Relaxed surfaces of SrLaFeTiO6 (F-43m)

Miller indices refer to the conventional cell with roughly a = 7.9 Å. A slab's termination, or an adsorbate's site, needn't be the most stable one. Unless it was free, the lattice is the bulk crystal's, which may come from another functional.

A (110) slab (6 Fe, 6 La, 36 O, 6 Sr and 6 Ti atoms), relaxed in r2SCAN with the first 28 atoms held:
60
Lattice="9.5926 0 0 -3.1971 9.0435 0 0 0 23.9163" pbc="T T F"
O -0.791 2.273 10.558
O 4.006 2.273 10.589
O 0.79 4.509 10.558
O 5.587 4.509 10.589
O -2.389 6.795 10.589
O 2.407 6.795 10.558
O -0.808 9.031 10.589
O 3.988 9.031 10.558
Sr 4.797 0 11.958
Fe 7.994 1.13 11.958
La 1.599 2.261 11.958
O 6.377 2.273 11.958
Ti 4.797 3.391 11.958
Sr -1.598 4.522 11.958
O 3.215 4.509 11.958
Fe 1.599 5.652 11.958
O -0.018 6.795 11.958
La 4.797 6.783 11.958
Ti -1.598 7.913 11.958
O -3.18 9.031 11.958
O 4.006 2.273 13.327
O 5.587 4.509 13.327
O -2.389 6.795 13.327
O -0.808 9.031 13.327
O -0.791 2.273 13.358
O 0.79 4.509 13.358
O 2.407 6.795 13.358
O 3.988 9.031 13.358
O 7.212 0.105 7.954
O 8.699 2.21 7.953
O 0.817 4.626 7.954
O 2.304 6.731 7.953
Ti 0.076 3.336 8.915
Ti 3.274 7.858 8.915
O 4.694 0.072 9.054
O 1.71 2.181 9.112
O 7.892 4.594 9.055
O 4.908 6.703 9.112
Sr 9.461 0.093 9.193
La 6.744 2.013 9.179
Sr 3.066 4.614 9.193
La 0.35 6.535 9.179
Fe 3.23 1.107 9.358
Fe 6.428 5.629 9.358
Fe 3.23 1.107 14.559
Fe 6.428 5.629 14.559
Sr 9.461 0.093 14.723
La 6.744 2.013 14.737
Sr 3.066 4.614 14.723
La 0.35 6.535 14.737
O 1.71 2.181 14.804
O 4.908 6.703 14.804
O 4.694 0.072 14.862
O 7.892 4.594 14.862
Ti 0.076 3.336 15.001
Ti 3.274 7.858 15.001
O 7.212 0.105 15.963
O 8.699 2.21 15.963
O 0.817 4.626 15.963
O 2.304 6.731 15.964

A (110) slab (6 Fe, 6 La, 36 O, 6 Sr and 6 Ti atoms), relaxed in r2SCAN with the first 36 atoms held:
60
Lattice="9.5926 0 0 -3.1971 9.0435 0 0 0 23.9163" pbc="T T F"
O 7.212 0.105 6.704
O 8.699 2.21 6.703
O 0.817 4.626 6.704
O 2.304 6.731 6.703
Ti 0.076 3.336 7.665
Ti 3.274 7.858 7.665
O 4.694 0.072 7.804
O 7.892 4.594 7.805
Sr 9.461 0.093 7.943
La 6.744 2.013 7.929
O 1.71 2.181 7.862
Sr 3.066 4.614 7.943
La 0.35 6.535 7.929
O 4.908 6.703 7.862
Fe 3.23 1.107 8.108
Fe 6.428 5.629 8.108
O -0.791 2.273 9.308
O 4.006 2.273 9.339
O 0.79 4.509 9.308
O 5.587 4.509 9.339
O -2.389 6.795 9.339
O 2.407 6.795 9.308
O -0.808 9.031 9.339
O 3.988 9.031 9.308
Sr 4.797 0 10.708
Fe 7.994 1.13 10.708
La 1.599 2.261 10.708
O 6.377 2.273 10.708
Ti 4.797 3.391 10.708
Sr -1.598 4.522 10.708
O 3.215 4.509 10.708
Fe 1.599 5.652 10.708
O -0.018 6.795 10.708
La 4.797 6.783 10.708
Ti -1.598 7.913 10.708
O -3.18 9.031 10.708
O 2.429 0.273 11.861
O 5.627 4.794 11.861
O -0.696 2.257 12.096
O 0.812 4.49 12.122
O 2.501 6.779 12.096
O 4.01 9.012 12.122
O 4.225 2.511 12.35
O -2.17 7.033 12.35
Fe 3.266 1.167 13.28
Fe 6.464 5.689 13.28
Sr 9.464 0.091 13.495
La 6.757 2.029 13.486
O 7.794 4.475 13.53
Sr 3.07 4.613 13.495
La 0.362 6.551 13.486
O 1.399 8.996 13.53
O 1.767 2.227 13.625
O 4.964 6.749 13.625
Ti 0.097 3.32 13.752
Ti 3.295 7.841 13.752
O 7.112 0.148 14.724
O 8.735 2.18 14.712
O 0.717 4.669 14.724
O 2.34 6.702 14.712

A (110) slab with OH added as an adsorbate (6 Fe, 1 H, 6 La, 37 O, 6 Sr and 6 Ti atoms, net moment 1 μB), relaxed in r2SCAN with the first 36 atoms held:
62
Lattice="-3.1971 9.0435 0 -9.5926 0 0 0 0 23.9163" pbc="T T F"
O -2.38 0.105 6.704
O -0.894 2.21 6.703
O -8.775 4.626 6.704
O -7.288 6.731 6.703
Ti -9.516 3.336 7.665
Ti -6.318 7.858 7.665
O -4.899 0.072 7.804
O -1.701 4.594 7.805
Sr -0.131 0.093 7.943
La -2.848 2.013 7.929
O -7.883 2.181 7.862
Sr -6.526 4.614 7.943
La -9.243 6.535 7.929
O -4.685 6.703 7.862
Fe -6.363 1.107 8.108
Fe -3.165 5.629 8.108
O -10.383 2.273 9.308
O -5.587 2.273 9.339
O -8.802 4.509 9.308
O -4.006 4.509 9.339
O -11.982 6.795 9.339
O -7.185 6.795 9.308
O -10.401 9.031 9.339
O -5.604 9.031 9.308
Sr -4.796 0 10.708
Fe -1.599 1.13 10.708
La -7.993 2.261 10.708
O -3.215 2.273 10.708
Ti -4.796 3.391 10.708
O -6.377 4.509 10.708
Sr -1.598 4.522 10.708
Fe -7.994 5.652 10.708
O -9.61 6.795 10.708
La -4.796 6.783 10.708
Ti -11.191 7.913 10.708
O -12.772 9.031 10.708
O -7.193 0.21 11.916
O -3.934 4.733 11.862
O -10.278 2.249 12.133
O -8.729 4.401 12.114
O -7.149 6.783 12.095
O -5.609 8.994 12.06
O -5.495 2.46 12.257
O -11.875 6.998 12.35
Fe -6.327 1.135 13.29
Fe -3.183 5.651 13.309
O -1.687 4.744 13.364
O -4.614 6.774 13.428
Sr -0.173 0.075 13.461
La -2.85 2.165 13.523
La -9.224 6.49 13.465
O -8.127 9.033 13.534
Sr -6.369 4.662 13.603
Ti -9.359 3.262 13.748
Ti -6.385 7.951 13.701
O -7.84 2.094 13.786
O -4.013 4.331 14.57
O -2.396 0.177 14.663
O -0.959 2.388 14.729
O -8.802 4.655 14.705
O -7.207 6.745 14.704
H -3.733 4.494 15.477

A (110) slab (6 Fe, 6 La, 36 O, 6 Sr and 6 Ti atoms), relaxed in HSE06+D4 with the first 36 atoms held:
60
Lattice="-3.1971 9.0435 0 -9.5926 0 0 0 0 23.9163" pbc="T T F"
O -2.38 0.105 6.704
O -0.894 2.21 6.703
O -8.775 4.626 6.704
O -7.288 6.731 6.703
Ti -9.516 3.336 7.665
Ti -6.318 7.858 7.665
O -4.899 0.072 7.804
O -1.701 4.594 7.805
Sr -0.131 0.093 7.943
La -2.848 2.013 7.929
O -7.883 2.181 7.862
Sr -6.526 4.614 7.943
La -9.243 6.535 7.929
O -4.685 6.703 7.862
Fe -6.363 1.107 8.108
Fe -3.165 5.629 8.108
O -10.383 2.273 9.308
O -5.587 2.273 9.339
O -8.802 4.509 9.308
O -4.006 4.509 9.339
O -11.982 6.795 9.339
O -7.185 6.795 9.308
O -10.401 9.031 9.339
O -5.604 9.031 9.308
Sr -4.796 0 10.708
Fe -1.599 1.13 10.708
La -7.993 2.261 10.708
O -3.215 2.273 10.708
Ti -4.796 3.391 10.708
O -6.377 4.509 10.708
Sr -1.598 4.522 10.708
Fe -7.994 5.652 10.708
O -9.61 6.795 10.708
La -4.796 6.783 10.708
Ti -11.191 7.913 10.708
O -12.772 9.031 10.708
O -7.171 0.282 11.834
O -3.973 4.804 11.834
O -10.29 2.262 12.08
O -8.788 4.497 12.11
O -7.092 6.784 12.08
O -5.59 9.019 12.11
O -5.342 2.515 12.344
O -11.736 7.037 12.344
Fe -6.325 1.171 13.245
Fe -3.127 5.692 13.245
Sr -0.136 0.091 13.464
La -2.81 2.033 13.459
O -1.84 4.445 13.526
Sr -6.531 4.612 13.464
La -9.205 6.555 13.459
O -8.235 8.967 13.526
O -7.814 2.251 13.575
O -4.616 6.773 13.575
Ti -9.49 3.321 13.725
Ti -6.292 7.843 13.725
O -2.496 0.147 14.689
O -0.824 2.166 14.671
O -8.891 4.668 14.689
O -7.219 6.687 14.671

A (110) slab with OH added as an adsorbate (6 Fe, 1 H, 6 La, 37 O, 6 Sr and 6 Ti atoms, net moment 1 μB), relaxed in HSE06+D4 with the first 36 atoms held:
62
Lattice="-3.1971 9.0435 0 -9.5926 0 0 0 0 23.9163" pbc="T T F"
O -2.38 0.105 6.704
O -0.894 2.21 6.703
O -8.775 4.626 6.704
O -7.288 6.731 6.703
Ti -9.516 3.336 7.665
Ti -6.318 7.858 7.665
O -4.899 0.072 7.804
O -1.701 4.594 7.805
Sr -0.131 0.093 7.943
La -2.848 2.013 7.929
O -7.883 2.181 7.862
Sr -6.526 4.614 7.943
La -9.243 6.535 7.929
O -4.685 6.703 7.862
Fe -6.363 1.107 8.108
Fe -3.165 5.629 8.108
O -10.383 2.273 9.308
O -5.587 2.273 9.339
O -8.802 4.509 9.308
O -4.006 4.509 9.339
O -11.982 6.795 9.339
O -7.185 6.795 9.308
O -10.401 9.031 9.339
O -5.604 9.031 9.308
Sr -4.796 0 10.708
Fe -1.599 1.13 10.708
La -7.993 2.261 10.708
O -3.215 2.273 10.708
Ti -4.796 3.391 10.708
O -6.377 4.509 10.708
Sr -1.598 4.522 10.708
Fe -7.994 5.652 10.708
O -9.61 6.795 10.708
La -4.796 6.783 10.708
Ti -11.191 7.913 10.708
O -12.772 9.031 10.708
O -3.927 4.745 11.833
O -7.191 0.225 11.876
O -10.279 2.25 12.125
O -8.73 4.395 12.104
O -7.157 6.784 12.084
O -5.622 8.999 12.051
O -5.475 2.464 12.249
O -11.857 7.017 12.347
Fe -6.326 1.133 13.252
O -1.704 4.766 13.339
Fe -3.187 5.66 13.275
Sr -0.202 0.067 13.436
La -9.215 6.47 13.439
O -4.601 6.779 13.381
La -2.821 2.185 13.499
O -8.168 8.991 13.522
Sr -6.359 4.685 13.574
Ti -9.335 3.25 13.725
Ti -6.423 7.973 13.672
O -7.836 2.085 13.757
O -4.01 4.338 14.533
O -2.427 0.191 14.624
O -0.938 2.392 14.695
O -8.794 4.641 14.671
O -7.186 6.742 14.666
H -3.757 4.505 15.443

A (110) slab with CO added as an adsorbate (1 C, 6 Fe, 6 La, 37 O, 6 Sr and 6 Ti atoms, net moment 2 μB), relaxed in r2SCAN with the first 36 atoms held:
62
Lattice="9.5918 0 0 -3.1975 9.0435 0 0 0 23.9166" pbc="T T F"
O 2.416 0.105 6.704
O 3.902 2.21 6.703
O 5.613 4.626 6.704
O 7.099 6.732 6.703
Ti 4.872 3.336 7.665
Ti -1.523 7.858 7.666
O 9.49 0.073 7.805
O 3.095 4.594 7.805
Sr 4.665 0.092 7.943
La 1.948 2.013 7.929
O 6.506 2.181 7.862
Sr 7.862 4.614 7.943
La 5.145 6.534 7.93
O 0.111 6.703 7.862
Fe 8.026 1.107 8.107
Fe 1.631 5.629 8.107
O -0.791 2.273 9.339
O 4.005 2.273 9.309
O 0.79 4.509 9.339
O 5.586 4.509 9.309
O -2.389 6.795 9.309
O 2.407 6.795 9.339
O -0.808 9.031 9.309
O 3.987 9.031 9.339
Sr 0 0 10.708
Fe 3.197 1.13 10.708
O 1.581 2.273 10.708
La 6.395 2.261 10.708
Ti 0 3.391 10.708
O -1.581 4.509 10.708
Sr 3.197 4.522 10.708
Fe 6.394 5.652 10.708
La 0 6.783 10.708
O 4.778 6.795 10.708
Ti 3.197 7.913 10.708
O 1.616 9.031 10.708
O 7.213 0.285 11.904
O 0.805 4.785 11.892
O 2.375 0.003 12.112
O 4.161 2.238 12.107
O -2.357 6.813 12.069
O 5.639 4.465 12.15
O -0.598 2.485 12.328
O 2.617 7.009 12.284
Fe 8.071 1.164 13.305
O 2.888 4.453 13.347
Sr 7.908 4.637 13.435
Fe 1.593 5.635 13.36
La 5.084 6.526 13.435
O 0.112 6.729 13.386
Sr 4.646 0.01 13.458
La 1.961 2 13.482
O 6.228 9.005 13.573
Ti -1.602 7.86 13.724
O 6.618 2.247 13.765
Ti 4.965 3.259 13.759
O 2.38 0.066 14.711
O 3.891 2.204 14.694
O 5.309 4.706 14.729
O 7.142 6.636 14.675
C 1.92 5.99 15.171
O 2.005 6.066 16.306

A (110) slab with CO added as an adsorbate (1 C, 6 Fe, 6 La, 37 O, 6 Sr and 6 Ti atoms, net moment 2 μB), relaxed in HSE06+D4 with the first 36 atoms held:
62
Lattice="9.5918 0 0 -3.1975 9.0435 0 0 0 23.9166" pbc="T T F"
O 2.416 0.105 6.704
O 3.902 2.21 6.703
O 5.613 4.626 6.704
O 7.099 6.732 6.703
Ti 4.872 3.336 7.665
Ti -1.523 7.858 7.666
O 9.49 0.073 7.805
O 3.095 4.594 7.805
Sr 4.665 0.092 7.943
La 1.948 2.013 7.929
O 6.506 2.181 7.862
Sr 7.862 4.614 7.943
La 5.145 6.534 7.93
O 0.111 6.703 7.862
Fe 8.026 1.107 8.107
Fe 1.631 5.629 8.107
O -0.791 2.273 9.339
O 4.005 2.273 9.309
O 0.79 4.509 9.339
O 5.586 4.509 9.309
O -2.389 6.795 9.309
O 2.407 6.795 9.339
O -0.808 9.031 9.309
O 3.987 9.031 9.339
Sr 0 0 10.708
Fe 3.197 1.13 10.708
O 1.581 2.273 10.708
La 6.395 2.261 10.708
Ti 0 3.391 10.708
O -1.581 4.509 10.708
Sr 3.197 4.522 10.708
Fe 6.394 5.652 10.708
La 0 6.783 10.708
O 4.778 6.795 10.708
Ti 3.197 7.913 10.708
O 1.616 9.031 10.708
O 0.808 4.817 11.838
O 7.226 0.315 11.863
O 2.372 0.003 12.1
O 4.161 2.239 12.092
O 5.628 4.471 12.132
O -2.366 6.817 12.06
O -0.551 2.513 12.343
O 2.665 7.047 12.303
Fe 8.082 1.178 13.268
O 2.82 4.41 13.348
Fe 1.572 5.623 13.319
Sr 4.635 0.015 13.418
Sr 7.89 4.641 13.402
La 5.107 6.54 13.394
O 0.113 6.735 13.356
La 1.979 1.991 13.454
O 6.203 8.989 13.56
O 6.633 2.283 13.712
Ti 4.962 3.266 13.732
Ti -1.589 7.852 13.7
O 7.161 6.633 14.641
O 2.37 0.06 14.68
O 3.927 2.186 14.657
O 5.278 4.714 14.687
C 1.971 5.986 15.163
O 2.109 6.043 16.28

A (110) slab (6 Fe, 6 La, 36 O, 6 Sr and 6 Ti atoms), relaxed in r2SCAN+U with the first 28 atoms held:
60
Lattice="9.605 0 0 -3.2017 9.0557 0 0 0 23.9258" pbc="T T F"
O -0.791 2.277 9.342
O 4.011 2.277 9.31
O 0.791 4.515 9.342
O 5.594 4.515 9.31
O -2.392 6.805 9.31
O 2.411 6.805 9.342
O -0.81 9.042 9.31
O 3.993 9.042 9.342
Sr 0 0 10.712
Fe 3.202 1.132 10.712
O 1.582 2.277 10.712
La 6.403 2.264 10.712
Ti 0 3.396 10.712
O -1.582 4.515 10.712
Sr 3.202 4.528 10.712
Fe 6.403 5.66 10.712
La 0 6.792 10.712
O 4.784 6.805 10.712
Ti 3.202 7.924 10.712
O 1.62 9.042 10.712
O -0.791 2.277 12.083
O 4.011 2.277 12.115
O 0.791 4.515 12.083
O 5.594 4.515 12.115
O -2.392 6.805 12.115
O 2.411 6.805 12.083
O -0.81 9.042 12.115
O 3.993 9.042 12.083
O 2.425 0.108 6.703
O 3.91 2.205 6.703
O 5.626 4.636 6.702
O 7.11 6.734 6.704
Ti 4.867 3.351 7.662
Ti -1.538 7.88 7.663
O 9.51 0.067 7.792
O 3.105 4.594 7.792
Sr 4.665 0.096 7.946
La 1.955 2.015 7.926
O 6.512 2.188 7.86
Sr 7.866 4.625 7.945
La 5.156 6.543 7.927
O 0.108 6.716 7.86
Fe 8.035 1.11 8.11
Fe 1.631 5.638 8.111
Fe 8.035 1.11 13.314
Fe 1.632 5.638 13.314
Sr 4.664 0.097 13.48
La 1.956 2.015 13.5
Sr 7.866 4.624 13.48
La 5.157 6.542 13.501
O 9.508 0.065 13.631
O 6.512 2.188 13.564
O 3.105 4.593 13.633
O 0.109 6.717 13.567
Ti 4.867 3.351 13.762
Ti -1.536 7.879 13.761
O 2.424 0.111 14.72
O 3.912 2.206 14.723
O 5.627 4.638 14.721
O 7.112 6.735 14.722

A (110) slab with OH added as an adsorbate (6 Fe, 1 H, 6 La, 37 O, 6 Sr and 6 Ti atoms, net moment 3 μB), relaxed in r2SCAN+U with the first 16 atoms held:
62
Lattice="9.605 0 0 -3.2017 9.0557 0 0 0 23.9258" pbc="T T F"
O 2.425 0.108 6.703
O 3.91 2.205 6.703
O 5.626 4.636 6.702
O 7.11 6.734 6.704
Ti 4.867 3.351 7.662
Ti -1.538 7.88 7.663
O 9.51 0.067 7.792
O 3.105 4.594 7.792
Sr 4.665 0.096 7.946
La 1.955 2.015 7.926
O 6.512 2.188 7.86
Sr 7.866 4.625 7.945
La 5.156 6.543 7.927
O 0.108 6.716 7.86
Fe 8.035 1.11 8.11
Fe 1.631 5.638 8.111
O 0.626 4.12 8.833
O 3.809 8.633 8.846
O 2.383 0.016 9.298
O 4.09 2.288 9.332
O 5.608 4.519 9.303
O -2.373 6.851 9.33
O 8.654 2.057 9.645
O 2.227 6.561 9.679
La 6.202 2.405 10.613
Ti 0.037 3.399 10.613
O -1.482 4.546 10.573
Ti 3.232 7.923 10.634
Sr -3.069 8.939 10.643
Fe 3.214 1.125 10.736
O 1.648 2.38 10.719
Sr 3.351 4.453 10.682
Fe 6.469 5.63 10.725
La -0.168 6.956 10.726
O 1.617 8.98 10.659
O 4.784 6.792 10.786
O 7.324 0.369 11.497
O 0.975 4.921 11.645
O -0.872 9.022 12.031
O 4.098 2.24 12.127
O 5.721 4.349 12.056
O -2.328 6.74 12.11
O -0.517 2.612 12.384
O 2.687 7.175 12.532
Fe 8.074 1.173 13.033
Fe 1.65 5.729 13.173
O 3.132 4.755 13.282
La 5.082 6.472 13.441
O 0.216 6.83 13.377
O 6.109 8.903 13.413
Sr 4.549 0.061 13.55
La 1.928 2.286 13.474
Sr -1.554 4.724 13.631
O 6.515 1.962 13.684
Ti 5.067 3.211 13.731
Ti -1.736 8.021 13.708
O 0.79 4.371 14.422
O 2.248 0.279 14.629
O 5.668 4.616 14.646
O 3.865 2.388 14.724
O 7.174 6.787 14.741
H 1.112 4.614 15.299

A (110) slab with OH added as an adsorbate (6 Fe, 1 H, 6 La, 37 O, 6 Sr and 6 Ti atoms, net moment 3 μB), relaxed in r2SCAN+U with the first 16 atoms held:
62
Lattice="9.605 0 0 -3.2017 9.0557 0 0 0 23.9258" pbc="T T F"
O 2.425 0.108 6.703
O 3.91 2.205 6.703
O 5.626 4.636 6.702
O 7.11 6.734 6.704
Ti 4.867 3.351 7.662
Ti -1.538 7.88 7.663
O 9.51 0.067 7.792
O 3.105 4.594 7.792
Sr 4.665 0.096 7.946
La 1.955 2.015 7.926
O 6.512 2.188 7.86
Sr 7.866 4.625 7.945
La 5.156 6.543 7.927
O 0.108 6.716 7.86
Fe 8.035 1.11 8.11
Fe 1.631 5.638 8.111
O 0.628 4.104 8.782
O 3.796 8.626 8.816
O 2.456 0.037 9.326
O 5.605 4.502 9.297
O -2.356 6.868 9.323
O 4.064 2.22 9.357
O 8.652 2.074 9.618
O 2.198 6.578 9.691
O 1.693 2.289 10.601
Ti 0.064 3.418 10.59
O -1.449 4.56 10.552
Sr -3.061 8.973 10.632
Fe 3.219 1.128 10.674
La 6.228 2.385 10.651
Sr 3.374 4.433 10.661
Fe 6.483 5.633 10.705
O 4.775 6.79 10.728
La -0.148 6.948 10.713
Ti 3.242 7.902 10.682
O 1.559 9.034 10.685
O 7.36 0.366 11.425
O 1.013 4.823 11.587
O 2.375 0.066 11.905
O 4.001 2.203 11.968
O 5.751 4.381 12.017
O -2.352 6.785 12.075
O -0.477 2.587 12.332
O 2.779 7.237 12.534
Fe 8.066 1.167 13
Fe 1.678 5.677 13.153
O 3.331 4.647 13.26
O 0.109 6.883 13.279
O 6.476 2.061 13.428
La 5.108 6.524 13.432
O 6.115 8.912 13.376
Sr 4.585 0.12 13.472
La 1.9 2.231 13.451
Sr -1.563 4.643 13.631
Ti 4.94 3.371 13.692
Ti -1.617 7.902 13.68
O 0.809 4.327 14.497
O 2.27 0.246 14.552
O 3.903 2.303 14.645
O 5.715 4.604 14.677
O 7.199 6.772 14.739
H 1.089 4.502 15.401

A (110) slab with OH added as an adsorbate (6 Fe, 1 H, 6 La, 37 O, 6 Sr and 6 Ti atoms, net moment 1 μB), relaxed in r2SCAN+U with the first 16 atoms held:
62
Lattice="9.605 0 0 -3.2017 9.0557 0 0 0 23.9258" pbc="T T F"
O 2.425 0.108 6.703
O 3.91 2.205 6.703
O 5.626 4.636 6.702
O 7.11 6.734 6.704
Ti 4.867 3.351 7.662
Ti -1.538 7.88 7.663
O 9.51 0.067 7.792
O 3.105 4.594 7.792
Sr 4.665 0.096 7.946
La 1.955 2.015 7.926
O 6.512 2.188 7.86
Sr 7.866 4.625 7.945
La 5.156 6.543 7.927
O 0.108 6.716 7.86
Fe 8.035 1.11 8.11
Fe 1.631 5.638 8.111
O 0.599 4.113 8.755
O 3.806 8.615 8.816
O 2.467 0.046 9.333
O 5.598 4.495 9.297
O -2.353 6.882 9.322
O 4.082 2.2 9.368
O 8.62 2.077 9.626
O 2.22 6.537 9.697
O 1.632 2.364 10.553
Ti 0.07 3.418 10.587
O -1.474 4.571 10.555
Sr -3.071 8.967 10.639
Fe 3.225 1.122 10.7
La 6.273 2.404 10.659
Sr 3.375 4.436 10.669
Fe 6.475 5.64 10.707
O 4.798 6.771 10.747
La -0.146 6.916 10.72
Ti 3.239 7.905 10.683
O 1.629 8.932 10.698
O 7.379 0.359 11.438
O 0.991 4.846 11.599
O 2.357 0.095 11.936
O 3.997 2.171 12.002
O 5.748 4.368 12.029
O -2.339 6.79 12.087
O -0.476 2.587 12.344
O 2.815 7.216 12.586
Fe 8.074 1.164 13.013
Fe 1.682 5.679 13.165
O 3.315 4.6 13.264
O 0.12 6.906 13.281
O 6.478 2.057 13.437
La 5.107 6.523 13.422
O 6.12 8.907 13.403
Sr 4.602 0.105 13.514
La 1.9 2.246 13.523
Sr -1.566 4.645 13.616
Ti 4.949 3.368 13.712
Ti -1.619 7.9 13.702
O 0.796 4.349 14.522
O 2.276 0.248 14.578
O 3.921 2.292 14.675
O 5.709 4.611 14.689
O -2.385 6.763 14.759
H 1.029 4.557 15.432

A (110) slab with OH added as an adsorbate (6 Fe, 1 H, 6 La, 37 O, 6 Sr and 6 Ti atoms, net moment 1 μB), relaxed in r2SCAN+U with the first 16 atoms held:
62
Lattice="9.605 0 0 -3.2017 9.0557 0 0 0 23.9258" pbc="T T F"
O 2.425 0.108 6.703
O 3.91 2.205 6.703
O 5.626 4.636 6.702
O 7.11 6.734 6.704
Ti 4.867 3.351 7.662
Ti -1.538 7.88 7.663
O 9.51 0.067 7.792
O 3.105 4.594 7.792
Sr 4.665 0.096 7.946
La 1.955 2.015 7.926
O 6.512 2.188 7.86
Sr 7.866 4.625 7.945
La 5.156 6.543 7.927
O 0.108 6.716 7.86
Fe 8.035 1.11 8.11
Fe 1.631 5.638 8.111
O 0.617 4.095 8.744
O 3.793 8.629 8.818
O 4.129 2.3 9.329
O 5.679 4.573 9.335
O -0.807 9.016 9.295
O 7.188 6.797 9.364
O 8.627 2.069 9.629
O 2.196 6.559 9.694
O -1.431 4.577 10.533
O 1.652 2.348 10.574
La 6.236 2.355 10.647
Ti 0.071 3.419 10.585
Sr -3.07 8.976 10.638
Fe 3.211 1.124 10.721
Sr 3.37 4.436 10.673
Fe 6.483 5.624 10.691
O 4.763 6.78 10.727
La -0.137 6.941 10.722
Ti 3.238 7.901 10.686
O 1.611 8.981 10.706
O 7.372 0.361 11.444
O 1.011 4.842 11.594
O 5.799 4.451 11.935
O 2.266 0.015 12.026
O 7.203 6.686 11.999
O 4.054 2.258 12.098
O -0.458 2.592 12.348
O 2.784 7.228 12.571
Fe 8.079 1.178 13.01
Fe 1.679 5.679 13.163
O 3.325 4.623 13.275
O 0.102 6.893 13.278
O 6.483 2.066 13.439
La 5.113 6.52 13.444
O 6.134 8.924 13.388
Sr 4.614 0.104 13.505
La 1.899 2.236 13.505
Sr -1.563 4.658 13.63
Ti 4.894 3.315 13.718
Ti -1.586 7.987 13.692
O 0.811 4.331 14.516
O 5.733 4.605 14.609
O 2.279 0.246 14.667
O 7.189 6.769 14.658
O 3.909 2.321 14.765
H 1.078 4.518 15.422

A (110) slab with O added as an adsorbate (6 Fe, 6 La, 37 O, 6 Sr and 6 Ti atoms), relaxed in r2SCAN+U with the first 16 atoms held:
61
Lattice="9.605 0 0 -3.2017 9.0557 0 0 0 23.9258" pbc="T T F"
O 2.425 0.108 6.703
O 3.91 2.205 6.703
O 5.626 4.636 6.702
O 7.11 6.734 6.704
Ti 4.867 3.351 7.662
Ti -1.538 7.88 7.663
O 9.51 0.067 7.792
O 3.105 4.594 7.792
Sr 4.665 0.096 7.946
La 1.955 2.015 7.926
O 6.512 2.188 7.86
Sr 7.866 4.625 7.945
La 5.156 6.543 7.927
O 0.108 6.716 7.86
Fe 8.035 1.11 8.11
Fe 1.631 5.638 8.111
O 0.594 4.139 8.831
O 3.791 8.642 8.827
O 4.107 2.269 9.333
O 5.597 4.514 9.3
O -2.33 6.809 9.334
O -0.809 9.05 9.296
O 8.672 2.047 9.643
O 2.231 6.551 9.681
La 6.231 2.424 10.63
Ti 0.076 3.411 10.613
Sr 3.351 4.43 10.627
Ti 3.267 7.935 10.632
Sr -3.056 8.94 10.639
Fe 3.237 1.116 10.737
O 1.67 2.376 10.651
O 8.034 4.425 10.67
Fe 6.435 5.628 10.731
O 4.805 6.817 10.688
La -0.197 6.975 10.65
O 1.601 8.912 10.692
O 7.367 0.398 11.449
O 0.95 4.903 11.579
O -0.9 9.051 12.038
O 4.136 2.177 12.122
O 5.589 4.427 12.08
O -2.345 6.723 12.104
O -0.359 2.609 12.487
O 2.868 7.219 12.593
Fe 8.144 1.162 13.008
Fe 1.615 5.875 13.055
O 3.218 4.445 13.36
O 0.089 6.873 13.393
O 6.122 8.867 13.427
O 6.608 2.07 13.542
La 1.994 2.166 13.51
Sr -1.599 4.667 13.527
La 5.159 6.497 13.536
Sr 4.634 0.063 13.553
Ti -1.628 7.947 13.715
Ti 5.071 3.211 13.763
O 2.15 4.593 14.389
O 2.282 0.222 14.665
O 5.738 4.573 14.691
O 7.202 6.74 14.739
O 4.017 2.213 14.755

A (110) slab with O added as an adsorbate (6 Fe, 6 La, 37 O, 6 Sr and 6 Ti atoms, net moment 2 μB), relaxed in r2SCAN+U with the first 16 atoms held:
61
Lattice="9.605 0 0 -3.2017 9.0557 0 0 0 23.9258" pbc="T T F"
O 2.425 0.108 6.703
O 3.91 2.205 6.703
O 5.626 4.636 6.702
O 7.11 6.734 6.704
Ti 4.867 3.351 7.662
Ti -1.538 7.88 7.663
O 9.51 0.067 7.792
O 3.105 4.594 7.792
Sr 4.665 0.096 7.946
La 1.955 2.015 7.926
O 6.512 2.188 7.86
Sr 7.866 4.625 7.945
La 5.156 6.543 7.927
O 0.108 6.716 7.86
Fe 8.035 1.11 8.11
Fe 1.631 5.638 8.111
O 0.631 4.106 8.779
O 3.803 8.639 8.836
O 4.119 2.299 9.327
O 5.687 4.567 9.325
O -0.823 9.042 9.288
O 7.166 6.805 9.364
O 8.638 2.07 9.638
O 2.209 6.572 9.672
O -1.406 4.604 10.528
La 6.201 2.323 10.627
O 1.651 2.366 10.61
Ti 0.056 3.405 10.602
Sr -3.081 8.955 10.628
Fe 3.186 1.126 10.749
Sr 3.367 4.447 10.665
Fe 6.481 5.604 10.697
O 4.742 6.761 10.749
La -0.128 6.945 10.749
Ti 3.225 7.896 10.671
O 1.613 8.986 10.686
O 7.353 0.344 11.469
O 1.053 4.902 11.628
O 5.791 4.389 11.918
O 7.159 6.655 12.008
O -0.94 9.02 12.006
O 4.079 2.23 12.108
O -0.483 2.623 12.357
O 2.699 7.15 12.563
Fe 8.082 1.197 13.004
O 3.294 4.631 13.187
Fe 1.65 5.662 13.183
O 0.11 6.861 13.187
La 5.071 6.487 13.437
O 6.093 8.899 13.375
Sr 4.552 0.066 13.54
O 6.477 1.984 13.517
La 1.95 2.462 13.575
Ti 5.004 3.261 13.698
Sr -1.458 4.787 13.676
Ti -1.703 8.106 13.688
O 0.942 4.552 14.301
O 5.761 4.613 14.57
O 2.233 0.324 14.65
O 7.193 6.812 14.654
O 3.945 2.364 14.763
